Relaxed structures: amorphous Si oxynitride with 17% N

A learned potential made each cell by melting and quenching, and DFT then relaxed it at 0 K.

A cell of the glass, with its volume free (N12O56Si37), relaxed in r2SCAN+rVV10:
105
Lattice="11.388 0 0 0 11.388 0 0 0 11.388" pbc="T T T"
Si 7.916 1.697 0.049
O 1.818 4.054 0.035
N 3.476 6.854 0.055
Si 0.904 0.175 0.245
O 6.766 0.573 0.242
O 5.608 5.188 0.176
O 1.371 8.59 0.165
N 10.959 10.479 0.269
O 4.362 11.014 0.31
Si 11.143 8.789 0.421
Si 6.599 4.065 0.745
O 1.013 6.216 0.701
Si 5.742 11.062 1.144
N 6.3 9.418 1.252
O 8.682 2.18 1.409
Si 1.652 4.593 1.615
O 7.73 4.844 1.608
O 1.573 0.461 1.693
O 5.747 3.021 1.658
Si 3.62 6.745 1.824
N 10.829 8.078 2.025
O 3.179 5.165 2.061
O 1.188 3.126 2.223
Si 0.815 7.026 2.199
O 5.072 7.269 2.438
O 5.412 0.487 2.512
O 2.345 7.596 2.479
Si 1.907 1.74 2.624
Si 6.405 8.275 2.564
O 3.447 2.089 2.685
Si 5.031 2.056 2.736
O 7.921 0.241 2.776
N 7.948 7.343 2.828
Si 8.696 1.646 2.911
N 0.664 5.487 2.88
Si 7.986 5.609 3.009
Si 9.507 8.158 3.239
O 10.243 1.486 3.356
O 9.483 5.229 3.592
O 9.092 9.663 3.62
O 6.479 9.38 3.791
Si 7.703 10.46 3.882
O 8.075 2.67 3.986
O 6.886 4.987 4.048
O 1.338 1.397 4.12
Si 11.008 5.131 4.107
O 5.475 2.625 4.174
Si 11.251 1.876 4.518
Si 6.79 3.458 4.607
O 10.257 7.694 4.631
O 11.298 3.561 4.795
O 7.561 11.338 5.202
N 0.137 5.776 5.675
O 10.782 1.415 5.96
Si 10.37 7.008 6.13
O 6.776 3.444 6.197
Si 0.528 4.262 6.323
O 9.011 6.151 6.316
O 2.013 3.645 6.46
Si 7.645 0.052 6.802
O 11.264 10.538 6.999
O 1.714 1.069 7.093
O 8.606 10.172 7.15
Si 0.155 0.712 7.21
O 8.271 1.501 7.247
O 4.084 2.038 7.162
O 6.096 0.075 7.315
Si 2.543 2.415 7.435
Si 7.439 2.9 7.568
O 11.076 3.769 7.576
N 10.623 8.047 7.552
Si 10.068 9.679 7.683
Si 8.454 5.949 7.862
Si 5.188 1.212 8.051
N 8.379 4.174 8.13
N 7.437 7.155 8.129
O 6.223 2.374 8.538
O 10.984 1.248 8.608
Si 9.976 4.242 8.71
N 9.984 5.892 8.858
O 2.165 2.832 8.961
Si 10.936 7.23 9.138
O 4.343 0.449 9.189
O 10.029 10.112 9.22
O 5.132 6.731 9.387
Si 6.544 7.545 9.403
O 1.18 6.919 9.484
O 6.337 9.195 9.749
O 3.806 4.54 9.856
Si 10.537 1.821 10.039
O 10.277 3.396 10.034
Si 2.803 3.373 10.358
N 9.112 0.959 10.461
Si 4.527 5.815 10.541
Si 3.581 0.495 10.603
O 10.48 7.953 10.556
Si 9.575 10.706 10.637
O 2.085 11.241 10.552
O 3.512 2.073 11.047
O 7.278 3.128 10.977
Si 1.862 7.147 10.96
O 7.227 7.364 10.975
O 0.283 1.588 11.147
Si 7.094 8.973 11.191
O 8.502 9.752 11.332

A cell of the glass, with its volume free (N12O56Si37), relaxed in r2SCAN+rVV10:
105
Lattice="11.3549 0 0 0 11.3549 0 0 0 11.3549" pbc="T T T"
N 1.004 7.918 0.067
O 0.627 2.011 0.235
Si 4.636 5.849 0.204
N 4.429 4.189 0.376
Si 9.045 8.333 0.416
O 9.79 0.555 0.459
Si 9.141 5.472 0.521
O 7.537 8.945 0.63
Si 0.463 9.37 0.761
N 5.701 6.747 0.948
Si 5.564 3.003 0.978
O 10.265 9.122 1.126
Si 3.777 0.459 1.299
N 8.611 6.894 1.293
O 4.887 1.609 1.506
O 9.229 4.173 1.478
Si 6.976 7.582 1.49
Si 1.069 1.983 1.795
O 2.385 1.06 1.854
Si 9.689 0.766 2.065
O 1.191 9.813 2.168
N 6.545 3.53 2.314
O 4.032 10.549 2.317
O 8.544 1.829 2.394
O 1.417 3.422 2.443
Si 8.264 3.403 2.525
O 11.17 1.279 2.578
O 9.284 10.752 2.843
O 3.968 4.142 2.961
O 6.566 8.048 3.027
Si 5.45 3.937 3.585
Si 2.473 3.954 3.551
O 0.903 7.719 3.627
Si 1 9.315 3.669
Si 3.965 10.544 3.912
O 8.825 3.928 3.972
O 2.027 5.389 4.096
O 5.96 5.364 4.12
Si 5.579 8.168 4.273
O 4.03 7.563 4.417
Si 9.603 10.531 4.403
O 3.802 0.618 4.529
O 2.529 9.609 4.48
O 5.242 9.758 4.485
O 11.163 9.988 4.512
O 10.915 5.76 4.639
Si 1.002 6.471 4.664
O 5.234 2.83 4.777
O 2.584 2.898 4.776
Si 9.489 5.082 4.914
O 8.404 6.288 4.854
O 9.42 0.655 5.022
O 8.589 9.559 5.228
Si 3.879 2.054 5.284
Si 6.879 5.98 5.283
O 6.258 7.443 5.572
Si 3.073 8.244 5.553
N 1.738 7.292 6.053
O 6.843 4.835 6.425
Si 9.016 1.124 6.512
O 7.851 2.261 6.518
N 9.507 4.426 6.485
O 3.86 8.995 6.738
O 3.814 1.741 6.832
Si 8.105 9.674 6.796
Si 7.977 3.804 6.988
O 6.524 9.515 7.04
O 10.378 1.712 7.082
O 0.74 5.187 7.125
O 8.516 11.158 7.308
Si 1.704 6.406 7.607
O 8.923 8.539 7.602
Si 10.61 4.845 7.704
O 1.44 2.242 7.844
O 3.276 6.002 7.817
Si 5.157 9.096 7.778
Si 2.974 1.84 8.246
Si 11.282 2.156 8.327
O 10.102 6.236 8.384
O 5.21 7.631 8.444
O 7.826 3.93 8.58
Si 9.018 7.414 8.74
O 2.748 0.295 8.79
O 10.769 3.646 8.776
O 7.607 6.642 8.814
O 4.922 10.232 8.898
Si 4.405 6.33 8.953
N 1.144 7.03 9.121
N 3.684 2.857 9.275
O 10.948 1.04 9.439
N 5.509 5.101 9.437
Si 7.226 5.181 9.431
Si 3.553 10.607 9.695
O 2.789 9.184 9.807
Si 4.832 3.571 10.099
N 9.714 7.988 10.19
Si 2.266 7.734 10.274
N 3.565 6.626 10.448
Si 11.216 7.049 10.365
O 6.13 2.731 10.804
O 7.979 5.045 10.829
Si 11.179 0.726 10.978
O 10.617 5.725 11.159
O 0.641 10.682 11.165
O 3.802 11.207 11.174
